Relaxed structures: R-3m NaScO2(10-14) on P42/mnm SnO2(110)

1 cell of NaScO2(10-14) on 1 of SnO2(110), with [1-210] along [001]; the film is strained by +3.8% and +1.6% in the plane and −1.4% along its normal. The learned potential PET-MAD placed the film on the substrate, for up to three pairs of terminations. DFT then relaxed up to 6 Å on each side of the interface, with the rest of the substrate held and the rest of the film rigid, and the same atoms of each slab alone.

The interface (8 Na, 40 O, 8 Sc and 12 Sn atoms), relaxed in r2SCAN+rVV10:
68
Lattice="3.2048 0 0 0 6.7203 0 0 0 50.4" pbc="T T F"
O 3.204 0 6.718
O 1.602 2.111 7.891
O 1.602 4.6 7.889
Sn 1.602 6.716 7.883
Sn 3.204 3.356 8.154
O 0.001 6.716 9.331
O 3.204 3.359 10.147
O 1.603 1.313 11.424
O 1.602 5.403 11.425
Sn 0 6.718 11.377
Sn 1.602 3.358 11.467
O 0 3.36 12.723
O 0 0 13.471
Sn 1.602 0 14.777
O 1.602 2.054 14.777
Sn 0 3.36 14.777
O 1.602 4.666 14.777
O 0 0 16.084
O 0 3.36 16.832
Sn 0 0 18.138
O 1.602 1.306 18.138
Sn 1.602 3.36 18.138
O 1.602 5.414 18.138
O 0 3.36 19.444
O 0 0 20.192
O 1.603 2.051 21.508
Sn 0 3.362 21.468
O 1.603 4.663 21.467
Sn 1.603 6.714 21.515
O 0 6.677 22.838
O 0 3.428 23.495
O 1.603 1.324 24.791
Sn 1.602 3.365 24.778
Sn 0 0.041 24.922
O 1.603 5.424 24.983
O 0 3.314 26.088
O 0.002 0.172 26.982
Na 1.608 5.177 27.335
Sc 3.204 2.012 27.807
O 1.601 3.067 28.239
O 3.203 1.692 30.011
Na 1.59 6.504 30.241
Sc 1.6 3.148 30.281
O 3.203 4.576 30.406
O 1.6 3.267 32.386
Na 3.202 1.356 32.468
Sc 3.202 4.725 32.487
O 1.601 6.152 32.582
O 3.202 4.895 34.603
Na 1.6 2.96 34.706
Sc 1.6 6.321 34.707
O 3.203 1.027 34.809
O 1.599 6.491 36.831
Sc 3.202 1.195 36.934
Na 3.203 4.555 36.934
O 1.601 2.623 37.037
O 3.202 1.366 39.058
Sc 1.6 2.791 39.162
Na 1.6 6.15 39.161
O 3.203 4.218 39.264
O 1.601 2.942 41.273
Na 3.202 1.05 41.362
Sc 3.203 4.345 41.401
O 1.601 5.819 41.464
O 0 4.564 43.47
Sc 1.601 6.051 43.475
O 0.001 0.631 43.651
Na 1.603 2.585 43.696

The strained slab of R-3m NaScO2(10-14) alone (8 Na, 16 O and 8 Sc atoms), relaxed in r2SCAN+rVV10:
32
Lattice="3.2048 0 0 0 6.7203 0 0 0 28.8" pbc="T T F"
Na 0.004 4.946 6.525
O 1.6 0.178 6.559
Sc 3.202 1.484 6.74
O 1.601 2.967 6.741
O 3.203 1.707 8.747
Sc 1.6 3.182 8.814
O 3.204 4.585 8.943
Na 1.602 6.479 8.856
O 1.602 3.301 10.949
Na 3.204 1.379 11.057
Sc 3.203 4.728 11.065
O 1.603 6.157 11.159
O 3.204 4.9 13.18
Na 1.602 2.965 13.283
Sc 1.602 6.325 13.284
O 0 1.032 13.386
O 1.601 6.495 15.408
Sc 3.204 1.2 15.511
Na 0 4.56 15.51
O 1.603 2.627 15.614
O 3.204 1.37 17.635
Sc 1.602 2.796 17.739
Na 1.602 6.155 17.738
O 0 4.222 17.841
O 1.603 2.947 19.85
Na 3.204 1.055 19.939
Sc 0 4.35 19.978
O 1.603 5.824 20.041
O 0.002 4.569 22.047
Sc 1.603 6.056 22.052
O 0.003 0.636 22.228
Na 1.605 2.59 22.273
